Relaxed structures from a DFT study of the reaction O-H* + (O)2Hf(NEtMe)2* → (O)3Hf(NEtMe)* + HNEtMe (later ligand exchange; following O-H* + Hf(NEtMe)4 → O-Hf(NEtMe)3* + HNEtMe and then O-H* + O-Hf(NEtMe)3* → (O)2Hf(NEtMe)2* + HNEtMe; the grafted Hf is bonded to three O of the surface) on hydroxylated monoclinic HfO2(-111), with 2.3 terminal OH and 2.3 bridging OH per nm²

They can include metastable forms and reference structures, such as a clean host or a free molecule. Learned potentials proposed many of the starting structures, and made any amorphous part.

A slab (C6H26Hf37N2O78), relaxed in r2SCAN+rVV10 with the first 45 atoms held:
149
Lattice="11.8704 0 0 -4.9449 11.0328 0 0 0 27.5" pbc="T T F"
H 5.751 0.775 6.004
H 0.148 4.439 6
H 6.411 8.122 6.001
O 6.536 0.742 6.556
O 0.933 4.409 6.553
O 7.196 8.091 6.554
H 7.313 2.317 6.789
H 1.708 5.995 6.787
H -3.897 9.674 6.787
O 7.827 3.063 7.194
O 2.221 6.74 7.193
O -3.384 10.418 7.194
O 10.59 0.437 7.717
O 4.985 4.115 7.717
O -0.62 7.793 7.717
O 4.18 0.523 7.891
O -1.425 4.201 7.891
O 4.84 7.878 7.891
O 1.743 1.992 8.309
Hf 9.5 2.307 8.263
O 8.008 5.67 8.308
Hf 3.895 5.984 8.263
O 2.403 9.348 8.307
Hf -1.71 9.662 8.263
Hf 6.26 0.164 8.485
O 8.253 0.694 8.528
Hf 3.756 2.563 8.468
Hf 0.655 3.841 8.484
O 2.648 4.372 8.528
Hf -1.849 6.241 8.467
Hf 6.92 7.519 8.484
O -2.957 8.05 8.527
Hf 4.416 9.918 8.467
Hf 0.508 0.409 8.787
Hf 6.774 4.087 8.787
Hf 1.168 7.764 8.787
O 5.817 2.116 9.188
O 0.213 5.793 9.187
O 6.478 9.47 9.187
O -0.556 2.245 9.378
O 5.71 5.923 9.378
O 0.104 9.6 9.378
O 8.502 3.201 9.728
O 2.897 6.879 9.728
O -2.708 10.556 9.728
O 3.694 2.762 10.432
O -1.905 6.463 10.442
O 4.368 10.129 10.434
O 6.617 0.15 10.786
O 1.003 3.834 10.791
O 7.285 7.513 10.797
O 0.205 0.295 10.939
O 6.463 3.972 10.933
O 0.87 7.654 10.948
Hf 5.49 1.977 11.295
Hf -0.14 5.676 11.332
Hf 6.164 9.326 11.298
Hf -0.265 2.28 11.54
Hf 5.996 5.965 11.513
Hf 0.399 9.632 11.546
O 4.223 0.414 11.616
O -1.384 4.082 11.606
O 4.878 7.772 11.592
O 9.63 1.677 11.682
Hf 8.517 3.488 11.74
O 4.009 5.357 11.665
O -1.573 9.039 11.697
Hf 2.906 7.168 11.757
Hf -2.699 10.849 11.752
Hf 8.366 0.11 11.984
Hf 2.745 3.798 11.976
Hf -2.813 7.465 12.04
O 1.75 1.8 12.347
O 8.023 5.469 12.321
O 2.452 9.145 12.355
O 7.243 1.953 12.504
O 1.616 5.625 12.539
O -3.961 9.304 12.525
O 4.532 3 12.838
O 5.216 10.356 12.849
O -1.073 6.638 12.906
O 5.956 6.227 13.535
O -0.288 2.549 13.594
O 0.431 9.925 13.559
O 8.828 3.542 13.923
O 3.202 7.197 13.933
O -2.422 10.926 13.914
O 2.399 3.654 14.075
O -3.189 7.325 14.15
O 3.099 11.014 14.09
Hf 7.665 5.33 14.427
Hf 1.475 1.685 14.512
Hf 2.145 9.034 14.514
O 5.606 1.401 14.722
O 6.255 8.749 14.737
Hf 7.593 1.927 14.794
Hf 4.482 3.21 14.796
Hf 1.972 5.598 14.799
Hf -3.621 9.306 14.82
Hf 5.156 10.551 14.812
O -0.084 5.084 14.915
O 0.236 0.098 15.023
O 6.489 3.744 14.955
Hf -1.11 6.941 15.011
Hf 5.037 7.128 15.05
O 0.919 7.452 15.031
Hf -0.589 10.849 14.998
Hf -1.262 3.425 15.061
O -1.507 8.981 15.257
O 9.657 1.563 15.434
O 4.06 5.234 15.379
O 3.269 1.676 15.575
O 3.929 9.015 15.589
O 9.263 5.367 15.749
O 6.688 6.312 16.02
O 0.421 2.679 16.117
O 1.076 10.087 16.089
H 0.959 3.421 16.507
H 1.583 10.834 16.497
O 7.292 1.398 16.742
O 1.837 4.892 16.711
O -3.743 8.702 16.745
H 2.69 4.81 17.147
Hf 8.297 6.857 17.189
H 8.098 1.326 17.26
N -1.351 6.981 17.354
H -1.221 9.069 17.541
H -1.278 4.893 17.608
H 0.265 5.689 17.814
H 5.467 4.896 17.964
C -0.798 5.78 18.043
C -0.844 8.181 18.039
H 0.252 8.215 18.019
H 7.911 4.491 18.115
H 5.855 3.382 18.802
C 5.911 4.471 18.867
C 7.367 4.917 18.981
N 7.571 6.363 18.997
H -1.166 8.22 19.085
C -0.978 5.718 19.558
H 5.328 4.792 19.732
H 7.842 4.458 19.862
H -0.697 4.721 19.903
H -2.011 5.909 19.857
H -0.335 6.432 20.073
H 7.365 8.093 20.139
C 7.141 7.027 20.203
H 6.063 6.925 20.381
H 7.66 6.625 21.087

A slab (C6H26Hf37N2O78), relaxed in r2SCAN+rVV10 with the first 45 atoms held:
149
Lattice="11.8704 0 0 -4.9449 11.0328 0 0 0 27.5" pbc="T T F"
H 5.751 0.775 6.004
H 0.148 4.439 6
H 6.411 8.122 6.001
O 6.536 0.742 6.556
O 0.933 4.409 6.553
O 7.196 8.091 6.554
H 7.313 2.317 6.789
H 1.708 5.995 6.787
H -3.897 9.674 6.787
O 7.827 3.063 7.194
O 2.221 6.74 7.193
O -3.384 10.418 7.194
O 10.59 0.437 7.717
O 4.985 4.115 7.717
O -0.62 7.793 7.717
O 4.18 0.523 7.891
O -1.425 4.201 7.891
O 4.84 7.878 7.891
O 1.743 1.992 8.309
Hf 9.5 2.307 8.263
O 8.008 5.67 8.308
Hf 3.895 5.984 8.263
O 2.403 9.348 8.307
Hf -1.71 9.662 8.263
Hf 6.26 0.164 8.485
O 8.253 0.694 8.528
Hf 3.756 2.563 8.468
Hf 0.655 3.841 8.484
O 2.648 4.372 8.528
Hf -1.849 6.241 8.467
Hf 6.92 7.519 8.484
O -2.957 8.05 8.527
Hf 4.416 9.918 8.467
Hf 0.508 0.409 8.787
Hf 6.774 4.087 8.787
Hf 1.168 7.764 8.787
O 5.817 2.116 9.188
O 0.213 5.793 9.187
O 6.478 9.47 9.187
O -0.556 2.245 9.378
O 5.71 5.923 9.378
O 0.104 9.6 9.378
O 8.502 3.201 9.728
O 2.897 6.879 9.728
O -2.708 10.556 9.728
O 3.695 2.761 10.432
O -1.905 6.462 10.443
O 4.368 10.128 10.434
O 6.617 0.15 10.786
O 1.003 3.833 10.792
O 7.285 7.512 10.797
O 0.205 0.295 10.939
O 6.463 3.972 10.933
O 0.87 7.654 10.949
Hf 5.49 1.977 11.295
Hf -0.14 5.677 11.332
Hf 6.164 9.326 11.297
Hf -0.266 2.279 11.539
Hf 5.995 5.964 11.514
Hf 0.399 9.632 11.545
O 4.224 0.414 11.615
O -1.384 4.083 11.607
O 4.878 7.772 11.593
O 9.631 1.678 11.682
Hf 8.517 3.488 11.74
O 4.008 5.357 11.664
O -1.573 9.039 11.697
Hf 2.906 7.168 11.757
Hf -2.699 10.85 11.752
Hf 8.366 0.11 11.984
Hf 2.745 3.797 11.975
Hf -2.814 7.465 12.039
O 1.75 1.8 12.347
O 8.022 5.469 12.322
O 2.452 9.145 12.355
O 7.244 1.954 12.504
O 1.616 5.625 12.539
O -3.961 9.304 12.525
O 4.532 3.001 12.838
O 5.216 10.357 12.848
O -1.073 6.638 12.906
O 5.955 6.224 13.536
O -0.288 2.548 13.594
O 0.431 9.925 13.559
O 8.829 3.544 13.925
O 3.201 7.196 13.933
O -2.422 10.927 13.914
O 2.398 3.654 14.074
O -3.19 7.324 14.149
O 3.1 11.014 14.091
Hf 7.665 5.331 14.429
Hf 1.475 1.685 14.511
Hf 2.145 9.034 14.514
O 5.606 1.4 14.72
O 6.255 8.748 14.734
Hf 7.592 1.927 14.796
Hf 4.482 3.211 14.796
Hf 1.971 5.597 14.799
Hf -3.622 9.306 14.817
Hf 5.156 10.55 14.811
O -0.087 5.084 14.915
O 0.235 0.097 15.022
O 6.489 3.743 14.957
Hf -1.11 6.942 15.01
Hf 5.037 7.127 15.05
O 0.918 7.451 15.033
Hf -0.589 10.849 14.997
Hf -1.261 3.422 15.061
O -1.507 8.981 15.252
O 9.656 1.562 15.436
O 4.059 5.233 15.379
O 3.27 1.676 15.574
O 3.929 9.015 15.589
O 9.262 5.371 15.756
O 6.687 6.313 16.021
O 0.422 2.677 16.117
O 1.076 10.087 16.088
H 0.959 3.42 16.506
H 1.582 10.834 16.497
O 7.29 1.396 16.742
O 1.836 4.882 16.709
O -3.745 8.704 16.742
H 2.689 4.799 17.144
Hf 8.297 6.86 17.189
H 8.095 1.322 17.262
N -1.354 6.997 17.355
H -1.265 9.087 17.545
H -1.226 4.912 17.596
H 0.29 5.747 17.825
H 5.449 4.917 17.972
C -0.778 5.808 18.043
C -0.863 8.206 18.036
H 0.232 8.261 18.002
H 7.884 4.485 18.136
H 5.804 3.418 18.853
C 5.882 4.507 18.888
C 7.346 4.929 18.997
N 7.572 6.371 18.999
H -1.173 8.237 19.087
C -0.972 5.73 19.556
H 5.303 4.863 19.742
H -2.014 5.881 19.844
H 7.812 4.472 19.884
H -0.657 4.742 19.898
H -0.361 6.464 20.083
H 7.4 8.114 20.125
C 7.168 7.051 20.205
H 6.093 6.961 20.403
H 7.699 6.655 21.084

A slab (C6H26Hf37N2O78), relaxed in r2SCAN+rVV10 with the first 45 atoms held:
149
Lattice="11.8704 0 0 -4.9449 11.0328 0 0 0 27.5" pbc="T T F"
H 5.751 0.775 6.004
H 0.148 4.439 6
H 6.411 8.122 6.001
O 6.536 0.742 6.556
O 0.933 4.409 6.553
O 7.196 8.091 6.554
H 7.313 2.317 6.789
H 1.708 5.995 6.787
H -3.897 9.674 6.787
O 7.827 3.063 7.194
O 2.221 6.74 7.193
O -3.384 10.418 7.194
O 10.59 0.437 7.717
O 4.985 4.115 7.717
O -0.62 7.793 7.717
O 4.18 0.523 7.891
O -1.425 4.201 7.891
O 4.84 7.878 7.891
O 1.743 1.992 8.309
Hf 9.5 2.307 8.263
O 8.008 5.67 8.308
Hf 3.895 5.984 8.263
O 2.403 9.348 8.307
Hf -1.71 9.662 8.263
Hf 6.26 0.164 8.485
O 8.253 0.694 8.528
Hf 3.756 2.563 8.468
Hf 0.655 3.841 8.484
O 2.648 4.372 8.528
Hf -1.849 6.241 8.467
Hf 6.92 7.519 8.484
O -2.957 8.05 8.527
Hf 4.416 9.918 8.467
Hf 0.508 0.409 8.787
Hf 6.774 4.087 8.787
Hf 1.168 7.764 8.787
O 5.817 2.116 9.188
O 0.213 5.793 9.187
O 6.478 9.47 9.187
O -0.556 2.245 9.378
O 5.71 5.923 9.378
O 0.104 9.6 9.378
O 8.502 3.201 9.728
O 2.897 6.879 9.728
O -2.708 10.556 9.728
O 3.711 2.798 10.435
O -1.906 6.457 10.432
O 4.379 10.135 10.438
O 6.629 0.165 10.805
O 1.009 3.834 10.799
O 7.292 7.535 10.802
O 6.459 3.971 10.946
O 0.86 7.66 10.948
O 0.209 0.294 10.959
Hf 5.497 1.987 11.293
Hf -0.124 5.669 11.328
Hf 6.157 9.325 11.272
O 4.219 0.423 11.523
Hf 5.997 5.978 11.527
O 4.868 7.767 11.549
Hf -0.282 2.295 11.586
O -1.396 4.082 11.558
Hf 0.386 9.647 11.584
O 9.62 1.653 11.694
Hf 8.518 3.487 11.734
O 4.037 5.352 11.732
O -1.593 9.059 11.716
Hf -2.671 10.903 11.737
Hf 2.896 7.166 11.759
Hf 8.362 0.096 12.001
Hf 2.742 3.8 11.989
Hf -2.774 7.437 12.008
O 1.752 1.835 12.342
O 8.016 5.476 12.311
O 2.435 9.149 12.324
O 1.617 5.633 12.523
O 7.226 1.943 12.556
O -3.957 9.32 12.558
O 4.504 2.89 12.883
O -1.062 6.644 12.876
O 5.223 10.237 12.885
O -0.301 2.576 13.616
O 6.015 6.395 13.551
O 0.393 10.005 13.59
O 8.856 3.522 13.82
O 3.15 7.194 13.939
O -2.347 10.999 13.884
O 2.419 3.706 14.091
O -3.194 7.319 14.129
O 3.068 11.005 14.09
Hf 7.732 5.35 14.417
Hf 1.448 1.747 14.495
Hf 2.139 9.1 14.47
Hf -3.541 9.353 14.574
Hf 7.669 1.991 14.741
O 6.471 3.818 14.724
Hf 4.491 3.259 14.822
Hf 1.919 5.608 14.844
Hf 5.221 10.503 14.83
O -0.063 5.049 14.853
O 0.319 0.08 14.991
Hf -1.221 6.791 15.051
Hf 5 7.134 15.062
O 9.733 1.396 15.207
O 5.719 1.498 15.173
Hf -1.395 3.411 15.198
O 0.906 7.505 15.231
O 6.452 8.733 15.168
Hf -0.594 10.938 15.221
O -1.63 9.011 15.311
O 4.074 5.275 15.42
O 3.974 8.975 15.526
O 3.253 1.748 15.566
O 9.403 5.255 15.55
O 1.154 9.969 16.017
O 0.384 2.682 16.142
O 6.631 6.195 16.128
O 8.516 2.958 16.448
H 0.896 3.425 16.551
H 7.185 6.789 16.646
H 8.084 3.724 16.843
O 1.76 4.97 16.762
O -1.05 7.087 17.033
Hf 0.208 8.535 17.14
H 2.579 4.937 17.264
H -2.771 9.456 17.434
H 1.658 0.947 17.452
N -0.928 10.435 17.485
H 5.785 0.45 17.95
C -2.251 10.167 18.087
C 1.809 0.345 18.346
C 4.759 0.369 18.311
H 4.309 1.367 18.267
H 2.667 9.86 18.305
H 0.828 0.012 18.693
N 1.459 8.187 18.692
H 0.692 6.288 19.049
H -2.106 9.633 19.041
H 2.225 0.993 19.119
H 3.504 8.517 19.096
C 2.554 9.071 19.053
H 4.788 0.058 19.364
C 1.378 6.993 19.526
H 2.365 6.503 19.551
H 2.409 9.553 20.028
H -0.071 7.732 20.95
C 0.919 7.269 20.954
H 0.858 6.34 21.523
H 1.604 7.936 21.479

A slab (C6H26Hf37N2O78), relaxed in r2SCAN+rVV10 with the first 45 atoms held:
149
Lattice="11.8704 0 0 -4.9449 11.0328 0 0 0 27.5" pbc="T T F"
H 5.751 0.775 6.004
H 0.148 4.439 6
H 6.411 8.122 6.001
O 6.536 0.742 6.556
O 0.933 4.409 6.553
O 7.196 8.091 6.554
H 7.313 2.317 6.789
H 1.708 5.995 6.787
H -3.897 9.674 6.787
O 7.827 3.063 7.194
O 2.221 6.74 7.193
O -3.384 10.418 7.194
O 10.59 0.437 7.717
O 4.985 4.115 7.717
O -0.62 7.793 7.717
O 4.18 0.523 7.891
O -1.425 4.201 7.891
O 4.84 7.878 7.891
O 1.743 1.992 8.309
Hf 9.5 2.307 8.263
O 8.008 5.67 8.308
Hf 3.895 5.984 8.263
O 2.403 9.348 8.307
Hf -1.71 9.662 8.263
Hf 6.26 0.164 8.485
O 8.253 0.694 8.528
Hf 3.756 2.563 8.468
Hf 0.655 3.841 8.484
O 2.648 4.372 8.528
Hf -1.849 6.241 8.467
Hf 6.92 7.519 8.484
O -2.957 8.05 8.527
Hf 4.416 9.918 8.467
Hf 0.508 0.409 8.787
Hf 6.774 4.087 8.787
Hf 1.168 7.764 8.787
O 5.817 2.116 9.188
O 0.213 5.793 9.187
O 6.478 9.47 9.187
O -0.556 2.245 9.378
O 5.71 5.923 9.378
O 0.104 9.6 9.378
O 8.502 3.201 9.728
O 2.897 6.879 9.728
O -2.708 10.556 9.728
O 3.695 2.761 10.432
O -1.906 6.46 10.442
O 4.368 10.127 10.434
O 6.617 0.15 10.787
O 1.002 3.834 10.79
O 7.285 7.512 10.798
O 0.204 0.295 10.938
O 6.463 3.972 10.933
O 0.869 7.653 10.948
Hf 5.491 1.978 11.294
Hf -0.14 5.676 11.331
Hf 6.163 9.326 11.297
Hf -0.266 2.279 11.539
Hf 5.996 5.964 11.517
Hf 0.399 9.631 11.545
O 4.224 0.415 11.615
O -1.385 4.083 11.608
O 4.879 7.771 11.595
O 9.63 1.678 11.683
Hf 8.517 3.489 11.741
O 4.009 5.358 11.666
O -1.574 9.04 11.697
Hf 2.907 7.168 11.757
Hf -2.698 10.85 11.751
Hf 8.367 0.11 11.984
Hf 2.744 3.797 11.974
Hf -2.813 7.463 12.038
O 1.749 1.801 12.345
O 8.021 5.468 12.326
O 2.452 9.144 12.354
O 7.244 1.954 12.505
O 1.616 5.625 12.539
O -3.961 9.304 12.525
O 4.533 3.002 12.836
O 5.217 10.357 12.848
O -1.073 6.639 12.905
O 5.957 6.224 13.542
O -0.289 2.548 13.594
O 0.432 9.925 13.557
O 8.827 3.547 13.928
O 3.201 7.196 13.935
O -2.423 10.93 13.911
O 2.398 3.653 14.071
O -3.192 7.322 14.146
O 3.099 11.012 14.089
Hf 7.666 5.333 14.438
Hf 1.474 1.686 14.51
Hf 2.144 9.033 14.513
O 5.605 1.401 14.717
O 6.254 8.747 14.737
Hf 7.591 1.926 14.793
Hf 4.48 3.211 14.793
Hf 1.968 5.598 14.796
Hf -3.621 9.306 14.807
Hf 5.155 10.549 14.812
O -0.089 5.084 14.913
O 0.235 0.096 15.021
O 6.489 3.743 14.965
Hf -1.116 6.943 15.011
O 0.916 7.45 15.032
Hf -0.588 10.849 14.995
Hf -1.262 3.422 15.061
Hf 5.036 7.126 15.056
O -1.509 8.983 15.242
O 9.656 1.562 15.434
O 4.057 5.232 15.379
O 3.269 1.677 15.574
O 3.928 9.014 15.59
O 9.262 5.375 15.764
O 6.683 6.314 16.038
O 0.42 2.677 16.117
O 1.073 10.085 16.086
H 0.959 3.421 16.504
H 1.583 10.832 16.492
O 7.29 1.371 16.733
O 1.833 4.877 16.704
O -3.736 8.699 16.731
H 2.69 4.794 17.132
Hf 8.292 6.867 17.21
H 8.095 1.31 17.254
N -1.355 7.018 17.351
H -1.297 9.11 17.541
H -1.168 4.937 17.581
H 6.923 4.369 17.767
H 0.321 5.812 17.82
C -0.749 5.843 18.035
C -0.884 8.234 18.033
H 0.21 8.306 18.003
H 8.561 4.157 18.435
C 7.496 4.235 18.69
H 7.197 3.274 19.108
N 7.629 6.652 19.112
H -1.199 8.259 19.082
C -0.944 5.757 19.548
H 7.721 8.696 19.58
C 7.252 5.37 19.673
H -1.986 5.909 19.837
H -0.63 4.767 19.888
H 6.189 5.382 19.964
C 7.459 7.745 20.049
H -0.335 6.489 20.078
H 6.42 7.817 20.4
H 7.819 5.181 20.6
H 8.096 7.616 20.936

A slab (C3H17Hf37NO78), relaxed in r2SCAN+rVV10 with the first 45 atoms held:
136
Lattice="11.8704 0 0 -4.9449 11.0328 0 0 0 27.5" pbc="T T F"
H 5.751 0.775 6.004
H 0.148 4.439 6
H 6.411 8.122 6.001
O 6.536 0.742 6.556
O 0.933 4.409 6.553
O 7.196 8.091 6.554
H 7.313 2.317 6.789
H 1.708 5.995 6.787
H -3.897 9.674 6.787
O 7.827 3.063 7.194
O 2.221 6.74 7.193
O -3.384 10.418 7.194
O 10.59 0.437 7.717
O 4.985 4.115 7.717
O -0.62 7.793 7.717
O 4.18 0.523 7.891
O -1.425 4.201 7.891
O 4.84 7.878 7.891
O 1.743 1.992 8.309
Hf 9.5 2.307 8.263
O 8.008 5.67 8.308
Hf 3.895 5.984 8.263
O 2.403 9.348 8.307
Hf -1.71 9.662 8.263
Hf 6.26 0.164 8.485
O 8.253 0.694 8.528
Hf 3.756 2.563 8.468
Hf 0.655 3.841 8.484
O 2.648 4.372 8.528
Hf -1.849 6.241 8.467
Hf 6.92 7.519 8.484
O -2.957 8.05 8.527
Hf 4.416 9.918 8.467
Hf 0.508 0.409 8.787
Hf 6.774 4.087 8.787
Hf 1.168 7.764 8.787
O 5.817 2.116 9.188
O 0.213 5.793 9.187
O 6.478 9.47 9.187
O -0.556 2.245 9.378
O 5.71 5.923 9.378
O 0.104 9.6 9.378
O 8.502 3.201 9.728
O 2.897 6.879 9.728
O -2.708 10.556 9.728
O 3.704 2.774 10.433
O -1.906 6.439 10.437
O 4.367 10.139 10.427
O 6.62 0.177 10.791
O 1.018 3.849 10.794
O 7.271 7.494 10.793
O 0.197 0.293 10.933
O 6.464 3.98 10.937
O 0.857 7.641 10.949
Hf 5.499 1.987 11.289
Hf -0.116 5.658 11.297
Hf 6.154 9.324 11.288
Hf -0.248 2.271 11.529
Hf 0.391 9.642 11.535
O 4.222 0.409 11.587
O -1.373 4.085 11.589
Hf 5.966 5.955 11.578
O 4.874 7.763 11.573
O 9.646 1.697 11.718
O 3.992 5.351 11.686
Hf 2.906 7.18 11.739
O -1.577 9.016 11.702
Hf 8.531 3.517 11.758
Hf -2.699 10.851 11.766
Hf 8.371 0.135 11.975
Hf 2.742 3.771 12.011
Hf -2.861 7.47 11.983
O 1.77 1.785 12.326
O 2.436 9.169 12.307
O 7.991 5.468 12.361
O 7.269 2.004 12.521
O -3.985 9.301 12.506
O 1.611 5.631 12.587
O 4.526 2.965 12.834
O 5.203 10.327 12.831
O -1.096 6.585 12.875
O 0.407 9.939 13.546
O -0.24 2.574 13.561
O 5.94 6.218 13.628
O 3.232 7.245 13.849
O -2.398 10.85 13.925
O 8.037 0.002 14.051
O 2.357 3.63 14.101
O 8.876 3.687 14.069
O -3.208 7.336 14.064
Hf 7.628 5.384 14.486
Hf 2.149 9.076 14.451
Hf 1.485 1.68 14.581
O 5.65 1.353 14.731
Hf 7.626 1.954 14.808
Hf 4.495 3.143 14.787
Hf 2.03 5.68 14.757
Hf -1.102 6.949 14.817
O 0.879 7.494 14.811
O 6.214 8.689 14.825
Hf -3.654 9.273 14.812
Hf 5.16 10.533 14.789
O 0.232 0.034 14.955
O 6.499 3.746 15.001
Hf -0.585 10.815 15.03
Hf -1.069 3.296 15.143
O 4.047 5.099 15.17
O -0.029 5.152 15.16
Hf 4.845 7.117 15.205
O 9.667 1.532 15.401
O -1.502 8.905 15.357
O 3.31 1.608 15.585
O 3.892 9.088 15.576
O -2.593 5.806 15.991
O 0.455 2.533 16.053
O 1.092 10.027 16.094
O 6.537 6.29 16.188
O 2.948 6.719 16.449
H 1.608 10.777 16.485
O 7.332 1.349 16.734
O -3.731 8.714 16.775
H 2.509 7.474 16.856
H 8.143 1.266 17.243
Hf 8.084 6.886 17.245
H 7.074 4.278 18.015
H 8.836 4.101 18.201
C 7.882 4.123 18.74
H 7.725 3.133 19.168
N 8.041 6.524 19.251
C 7.892 5.196 19.818
H -3.699 8.546 19.812
C 8.079 7.558 20.27
H 6.959 5.138 20.4
H 8.709 4.996 20.527
H -2.94 7.422 20.95
H 7.166 7.556 20.882

A slab (C3H17Hf37NO78), relaxed in r2SCAN+rVV10 with the first 45 atoms held:
136
Lattice="11.8704 0 0 -4.9449 11.0328 0 0 0 27.5" pbc="T T F"
H 5.751 0.775 6.004
H 0.148 4.439 6
H 6.411 8.122 6.001
O 6.536 0.742 6.556
O 0.933 4.409 6.553
O 7.196 8.091 6.554
H 7.313 2.317 6.789
H 1.708 5.995 6.787
H -3.897 9.674 6.787
O 7.827 3.063 7.194
O 2.221 6.74 7.193
O -3.384 10.418 7.194
O 10.59 0.437 7.717
O 4.985 4.115 7.717
O -0.62 7.793 7.717
O 4.18 0.523 7.891
O -1.425 4.201 7.891
O 4.84 7.878 7.891
O 1.743 1.992 8.309
Hf 9.5 2.307 8.263
O 8.008 5.67 8.308
Hf 3.895 5.984 8.263
O 2.403 9.348 8.307
Hf -1.71 9.662 8.263
Hf 6.26 0.164 8.485
O 8.253 0.694 8.528
Hf 3.756 2.563 8.468
Hf 0.655 3.841 8.484
O 2.648 4.372 8.528
Hf -1.849 6.241 8.467
Hf 6.92 7.519 8.484
O -2.957 8.05 8.527
Hf 4.416 9.918 8.467
Hf 0.508 0.409 8.787
Hf 6.774 4.087 8.787
Hf 1.168 7.764 8.787
O 5.817 2.116 9.188
O 0.213 5.793 9.187
O 6.478 9.47 9.187
O -0.556 2.245 9.378
O 5.71 5.923 9.378
O 0.104 9.6 9.378
O 8.502 3.201 9.728
O 2.897 6.879 9.728
O -2.708 10.556 9.728
O 3.719 2.789 10.442
O -1.909 6.445 10.422
O 4.358 10.131 10.432
O 6.635 0.195 10.813
O 1.018 3.817 10.791
O 7.261 7.515 10.768
O 0.2 0.305 10.939
O 6.461 3.964 10.942
O 0.857 7.647 10.943
Hf 5.496 1.99 11.302
Hf -0.111 5.653 11.286
Hf 6.15 9.329 11.278
O 4.223 0.42 11.534
Hf 5.975 5.958 11.522
Hf 0.408 9.647 11.544
Hf -0.275 2.271 11.577
O -1.373 4.082 11.566
O 4.869 7.759 11.604
O 9.614 1.685 11.712
Hf 8.538 3.521 11.74
O 4.011 5.338 11.711
O -1.56 9.043 11.708
Hf 2.887 7.174 11.783
Hf -2.685 10.865 11.755
Hf -2.849 7.496 11.947
Hf 8.359 0.097 12.02
Hf 2.743 3.777 11.999
O 8.001 5.499 12.298
O 2.42 9.144 12.338
O 1.767 1.798 12.351
O 1.592 5.602 12.534
O -3.97 9.324 12.481
O 7.265 2.006 12.61
O -1.086 6.643 12.826
O 5.196 10.313 12.826
O 4.526 2.901 12.9
O 0.433 10.08 13.541
O -0.275 2.518 13.624
O 5.978 6.22 13.565
O 8.932 3.729 13.902
O 3.181 7.144 13.935
O -2.386 10.905 13.914
O -3.204 7.358 14.014
O 2.39 3.646 14.097
O 3.056 11.001 14.102
Hf 7.696 5.425 14.424
Hf 1.503 1.653 14.509
Hf 2.078 9.103 14.607
Hf 7.69 2.039 14.746
O 6.287 8.677 14.725
Hf 4.508 3.221 14.848
O 6.512 3.831 14.822
Hf 1.919 5.567 14.81
Hf -1.109 6.947 14.779
Hf -3.591 9.326 14.769
Hf 5.164 10.463 14.779
O -0.216 5.053 14.935
O 0.869 7.406 14.897
O 0.25 0.062 14.996
Hf 4.958 7.123 15.036
Hf -0.475 10.816 15.131
O 9.705 1.394 15.176
O 5.777 1.497 15.172
Hf -1.286 3.299 15.187
O -1.517 8.928 15.298
O 4.013 5.211 15.429
O 3.306 1.665 15.564
O 3.936 8.957 15.586
O -2.599 5.886 15.967
O 1.032 9.937 16.041
O 6.569 6.302 16.138
O 0.461 2.632 16.155
O 8.704 3.095 16.435
H 0.955 3.399 16.547
O 1.675 5.001 16.749
O -3.735 8.813 16.745
H 8.293 3.841 16.879
Hf 8.079 6.984 17.197
H 2.492 4.959 17.253
H 7.375 4.625 18.54
H 9.801 4.315 19.124
N 8.079 6.491 19.165
C 7.804 5.087 19.446
C 9.019 4.278 19.886
H 8.75 3.232 20.047
H -3.434 8.343 20.073
H 7.006 5.009 20.201
C 8.301 7.296 20.351
H 9.434 4.666 20.817
H -2.677 6.986 20.907
H 7.445 7.238 21.037
